Relaxed surfaces of Ir3Ge7 (Im-3m)

Miller indices refer to the conventional cell with roughly a = 8.7 Å. A slab's termination, or an adsorbate's site, needn't be the most stable one. Unless it was free, the lattice is the bulk crystal's, which may come from another functional.

A (211) slab (42 Ge and 18 Ir atoms), relaxed in RPBE:
60
Lattice="7.6524 0 0 0 12.4963 0 0 0 25.1421" pbc="T T F"
Ge 1.534 4.063 7.013
Ge 2.899 12.492 7.291
Ge 3.879 4.55 7.909
Ge 3.778 7.934 8.134
Ge 0.678 6.31 8.289
Ge 5.885 1.995 8.429
Ge 5.862 10.549 8.422
Ir 3.411 2.087 8.527
Ir 5.646 6.267 8.452
Ir 3.411 10.416 8.565
Ge 6.814 4.24 9.482
Ge 6.786 8.31 9.483
Ir 6.772 0.002 9.637
Ir 1.725 4.082 9.626
Ir 1.723 8.364 9.597
Ge 4.231 0.019 9.689
Ge 1.225 1.524 9.729
Ge 1.182 10.915 9.664
Ge 2.446 6.22 10.729
Ge 3.812 3.173 10.79
Ge 5.006 6.236 10.832
Ge 3.82 9.369 10.819
Ge 6.393 1.591 11.655
Ge 6.391 10.918 11.662
Ir 0.799 12.489 11.901
Ge 3.347 0.002 12.017
Ir 5.91 4.137 11.984
Ge 0.825 4.171 11.992
Ge 0.839 8.315 11.977
Ir 5.914 8.361 11.979
Ge 6.856 6.246 13.125
Ge 1.726 2.077 13.151
Ir 4.293 2.111 13.158
Ir 1.751 6.256 13.241
Ge 1.712 10.429 13.165
Ir 4.29 10.384 13.164
Ge 3.811 4.657 13.487
Ge 3.813 7.827 13.48
Ge 5.197 0.012 14.31
Ge 6.383 9.376 14.323
Ge 0.104 0.028 14.413
Ge 6.391 3.075 14.352
Ge 1.326 4.724 15.413
Ir 0.826 2.167 15.516
Ir 3.431 6.246 15.505
Ge 5.972 6.229 15.453
Ge 1.369 7.83 15.478
Ir 0.828 10.38 15.546
Ge 3.39 2.008 15.66
Ge 3.417 10.434 15.66
Ir 6.792 4.161 16.615
Ir 6.792 8.329 16.578
Ge 4.319 4.253 16.714
Ge 4.341 8.195 16.721
Ir 4.557 12.477 16.69
Ge 1.873 12.435 16.853
Ge 6.426 10.811 17.008
Ge 6.324 1.698 17.233
Ge 7.305 6.253 17.851
Ge 1.017 2.185 18.129

A (211) slab with N added as an adsorbate (42 Ge, 18 Ir and 1 N atoms), relaxed in RPBE with the first 42 atoms held:
61
Lattice="7.6524 0 0 0 12.4963 0 0 0 25.1421" pbc="T T F"
Ge 1.534 4.063 5.763
Ge 2.899 12.492 6.041
Ge 3.879 4.55 6.659
Ge 3.778 7.934 6.884
Ge 0.678 6.31 7.039
Ge 5.885 1.995 7.179
Ir 5.646 6.267 7.202
Ge 5.862 10.549 7.172
Ir 3.411 2.087 7.277
Ir 3.411 10.416 7.315
Ge 6.814 4.24 8.232
Ge 6.786 8.31 8.233
Ir 1.723 8.364 8.347
Ge 4.231 0.019 8.439
Ir 6.772 0.002 8.387
Ir 1.725 4.082 8.376
Ge 1.182 10.915 8.414
Ge 1.225 1.524 8.479
Ge 3.812 3.173 9.54
Ge 2.446 6.22 9.479
Ge 5.006 6.236 9.582
Ge 3.82 9.369 9.569
Ge 6.393 1.591 10.405
Ge 6.391 10.918 10.412
Ir 5.91 4.137 10.734
Ge 0.825 4.171 10.742
Ge 0.839 8.315 10.727
Ir 5.914 8.361 10.729
Ir 0.799 12.489 10.651
Ge 3.347 0.002 10.767
Ge 1.726 2.077 11.901
Ir 4.293 2.111 11.908
Ge 6.856 6.246 11.875
Ge 1.712 10.429 11.915
Ir 4.29 10.384 11.914
Ir 1.751 6.256 11.991
Ge 3.811 4.657 12.237
Ge 3.813 7.827 12.23
Ge 5.197 0.012 13.06
Ge 6.391 3.075 13.102
Ge 6.383 9.376 13.073
Ge 0.104 0.028 13.163
Ge 1.313 4.742 14.089
Ir 3.419 6.239 14.246
Ge 5.969 6.22 14.201
Ir 0.851 2.201 14.26
Ge 1.358 7.843 14.251
Ir 0.82 10.4 14.33
Ge 3.397 1.96 14.393
Ge 3.425 10.41 14.359
Ir 6.772 8.315 15.344
Ir 6.821 4.139 15.417
Ge 4.321 4.24 15.426
Ge 4.32 8.198 15.453
Ir 4.517 12.449 15.463
Ge 6.361 10.771 15.8
Ge 1.866 12.254 15.771
Ge 6.359 1.616 16.012
N 0.621 1.226 16.291
Ge 7.241 6.271 16.643
Ge 1.276 3.058 16.742

A (211) slab with N added as an adsorbate (42 Ge, 18 Ir and 1 N atoms), relaxed in RPBE with the first 42 atoms held:
61
Lattice="7.6524 0 0 0 12.4963 0 0 0 25.1421" pbc="T T F"
Ge 1.534 4.063 5.763
Ge 2.899 12.492 6.041
Ge 3.879 4.55 6.659
Ge 3.778 7.934 6.884
Ge 0.678 6.31 7.039
Ge 5.885 1.995 7.179
Ir 5.646 6.267 7.202
Ge 5.862 10.549 7.172
Ir 3.411 2.087 7.277
Ir 3.411 10.416 7.315
Ge 6.814 4.24 8.232
Ge 6.786 8.31 8.233
Ir 1.723 8.364 8.347
Ge 4.231 0.019 8.439
Ir 6.772 0.002 8.387
Ir 1.725 4.082 8.376
Ge 1.182 10.915 8.414
Ge 1.225 1.524 8.479
Ge 3.812 3.173 9.54
Ge 2.446 6.22 9.479
Ge 5.006 6.236 9.582
Ge 3.82 9.369 9.569
Ge 6.393 1.591 10.405
Ge 6.391 10.918 10.412
Ir 5.91 4.137 10.734
Ge 0.825 4.171 10.742
Ge 0.839 8.315 10.727
Ir 5.914 8.361 10.729
Ir 0.799 12.489 10.651
Ge 3.347 0.002 10.767
Ge 1.726 2.077 11.901
Ir 4.293 2.111 11.908
Ge 6.856 6.246 11.875
Ge 1.712 10.429 11.915
Ir 4.29 10.384 11.914
Ir 1.751 6.256 11.991
Ge 3.811 4.657 12.237
Ge 3.813 7.827 12.23
Ge 5.197 0.012 13.06
Ge 6.391 3.075 13.102
Ge 6.383 9.376 13.073
Ge 0.104 0.028 13.163
Ge 1.359 4.732 14.151
Ge 6.008 6.264 14.173
Ge 1.383 7.835 14.215
Ir 0.8 2.15 14.284
Ir 3.448 6.247 14.268
Ir 0.837 10.38 14.287
Ge 3.341 1.886 14.413
Ge 3.406 10.458 14.409
Ir 6.816 8.323 15.328
Ir 6.798 4.181 15.376
Ir 4.609 12.437 15.45
Ge 4.361 8.246 15.452
Ge 6.328 1.717 15.745
Ge 4.408 4.518 15.712
Ge 1.818 12.417 15.685
Ge 6.446 10.781 15.783
N 3.354 3.04 16.043
Ge 7.463 6.273 16.556
Ge 1.606 2.71 16.797

A (211) slab (42 Ge and 18 Ir atoms), relaxed in RPBE with the first 42 atoms held:
60
Lattice="7.6524 0 0 0 12.4963 0 0 0 25.1421" pbc="T T F"
Ge 1.534 4.063 5.763
Ge 2.899 12.492 6.041
Ge 3.879 4.55 6.659
Ge 3.778 7.934 6.884
Ge 0.678 6.31 7.039
Ge 5.885 1.995 7.179
Ir 5.646 6.267 7.202
Ge 5.862 10.549 7.172
Ir 3.411 2.087 7.277
Ir 3.411 10.416 7.315
Ge 6.814 4.24 8.232
Ge 6.786 8.31 8.233
Ir 1.723 8.364 8.347
Ge 4.231 0.019 8.439
Ir 6.772 0.002 8.387
Ir 1.725 4.082 8.376
Ge 1.182 10.915 8.414
Ge 1.225 1.524 8.479
Ge 3.812 3.173 9.54
Ge 2.446 6.22 9.479
Ge 5.006 6.236 9.582
Ge 3.82 9.369 9.569
Ge 6.393 1.591 10.405
Ge 6.391 10.918 10.412
Ir 5.91 4.137 10.734
Ge 0.825 4.171 10.742
Ge 0.839 8.315 10.727
Ir 5.914 8.361 10.729
Ir 0.799 12.489 10.651
Ge 3.347 0.002 10.767
Ge 1.726 2.077 11.901
Ir 4.293 2.111 11.908
Ge 6.856 6.246 11.875
Ge 1.712 10.429 11.915
Ir 4.29 10.384 11.914
Ir 1.751 6.256 11.991
Ge 3.811 4.657 12.237
Ge 3.813 7.827 12.23
Ge 5.197 0.012 13.06
Ge 6.391 3.075 13.102
Ge 6.383 9.376 13.073
Ge 0.104 0.028 13.163
Ge 1.299 4.761 14.091
Ir 3.435 6.249 14.244
Ge 5.968 6.239 14.211
Ge 1.38 7.849 14.243
Ir 0.839 2.166 14.308
Ir 0.835 10.382 14.287
Ge 3.423 2.005 14.398
Ge 3.407 10.479 14.403
Ir 6.786 8.332 15.328
Ir 6.816 4.194 15.405
Ge 4.289 4.251 15.493
Ge 4.326 8.227 15.461
Ir 4.59 12.491 15.454
Ge 1.87 12.469 15.631
Ge 6.357 1.72 15.798
Ge 6.436 10.806 15.76
Ge 1.428 3.307 16.552
Ge 7.268 6.309 16.667

A (111) slab with N added as an adsorbate (42 Ge, 18 Ir and 1 N atoms), relaxed in RPBE with the first 33 atoms held:
61
Lattice="12.4963 0 0 6.2482 10.8221 0 0 0 21.9886" pbc="T T F"
Ge 0 0 5.873
Ge 12.496 4.898 6.9
Ge 10.49 8.373 6.9
Ge 14.503 8.373 6.9
Ir 2.263 1.307 6.964
Ir 10.233 1.307 6.964
Ir 6.248 8.209 6.964
Ge 4.691 0.773 7.263
Ge 7.805 0.773 7.263
Ge 3.015 3.676 7.263
Ge 9.481 3.676 7.263
Ge 4.572 6.373 7.263
Ge 7.924 6.373 7.263
Ge 12.496 2.307 7.484
Ge 8.246 9.669 7.484
Ge 16.746 9.669 7.484
Ir 10.428 6.021 7.754
Ir 14.564 6.021 7.754
Ir 12.496 9.603 7.754
Ge 6.248 3.607 8.144
Ge 12.496 7.215 8.516
Ir 6.248 1.113 9.378
Ge 2.054 1.186 9.443
Ge 10.442 1.186 9.443
Ir 4.088 4.854 9.378
Ir 8.408 4.854 9.378
Ge 6.248 8.45 9.443
Ge 10.911 4.469 9.744
Ge 14.081 4.469 9.744
Ge 9.326 7.215 9.744
Ge 15.666 7.215 9.744
Ge 10.911 9.96 9.744
Ge 14.081 9.96 9.744
Ge 4.195 2.425 10.053
Ge 8.295 2.426 10.058
Ge 6.246 5.977 10.053
Ir 8.429 9.563 10.05
Ir 12.498 2.448 10.152
Ir 16.626 9.597 10.152
Ge 12.485 7.221 10.975
Ge 12.089 0.235 11.584
Ir 12.489 4.812 11.736
Ir 10.378 8.438 11.749
Ir 14.573 8.422 11.736
Ge 6.212 1.315 11.996
Ge 4.223 4.776 12.018
Ge 8.215 4.785 11.996
N 7.501 10.099 12.066
Ge 10.938 2.786 12.347
Ge 14.051 2.889 12.303
Ge 17.02 8.032 12.303
Ge 15.552 10.779 12.347
Ge 7.865 8.161 12.368
Ge 9.361 10.753 12.368
Ir 3.958 2.311 12.536
Ir 8.444 2.34 12.523
Ge 10.478 6.067 12.546
Ir 6.226 6.239 12.536
Ge 12.481 9.537 12.546
Ge 14.487 6.065 12.607
Ge 6.203 3.634 13.595

A (111) slab (42 Ge and 18 Ir atoms), relaxed in RPBE with the first 33 atoms held:
60
Lattice="12.4963 0 0 6.2482 10.8221 0 0 0 21.9886" pbc="T T F"
Ge 0 0 5.873
Ge 12.496 4.898 6.9
Ge 10.49 8.373 6.9
Ge 14.503 8.373 6.9
Ir 2.263 1.307 6.964
Ir 10.233 1.307 6.964
Ir 6.248 8.209 6.964
Ge 4.691 0.773 7.263
Ge 7.805 0.773 7.263
Ge 3.015 3.676 7.263
Ge 9.481 3.676 7.263
Ge 4.572 6.373 7.263
Ge 7.924 6.373 7.263
Ge 12.496 2.307 7.484
Ge 8.246 9.669 7.484
Ge 16.746 9.669 7.484
Ir 10.428 6.021 7.754
Ir 14.564 6.021 7.754
Ir 12.496 9.603 7.754
Ge 6.248 3.607 8.144
Ge 12.496 7.215 8.516
Ir 6.248 1.113 9.378
Ge 2.054 1.186 9.443
Ge 10.442 1.186 9.443
Ir 4.088 4.854 9.378
Ir 8.408 4.854 9.378
Ge 6.248 8.45 9.443
Ge 10.911 4.469 9.744
Ge 14.081 4.469 9.744
Ge 9.326 7.215 9.744
Ge 15.666 7.215 9.744
Ge 10.911 9.96 9.744
Ge 14.081 9.96 9.744
Ge 4.195 2.422 10.045
Ge 8.302 2.421 10.045
Ge 6.248 5.979 10.045
Ir 12.496 2.495 10.107
Ir 8.408 9.575 10.111
Ir 16.584 9.575 10.107
Ge 12.497 7.214 10.974
Ge 0 0 11.348
Ir 12.498 4.827 11.736
Ir 10.43 8.408 11.736
Ir 14.565 8.407 11.736
Ge 6.248 1.298 12.006
Ge 4.251 4.761 12.006
Ge 8.248 4.762 12.006
Ge 10.943 2.829 12.224
Ge 14.051 2.832 12.227
Ge 7.926 8.056 12.226
Ge 17.069 8.059 12.227
Ge 9.482 10.753 12.226
Ge 15.517 10.753 12.224
Ir 3.985 2.301 12.523
Ir 8.511 2.301 12.522
Ir 6.248 6.221 12.523
Ge 10.492 6.056 12.593
Ge 14.503 6.056 12.592
Ge 12.498 9.53 12.593
Ge 6.25 3.607 13.616
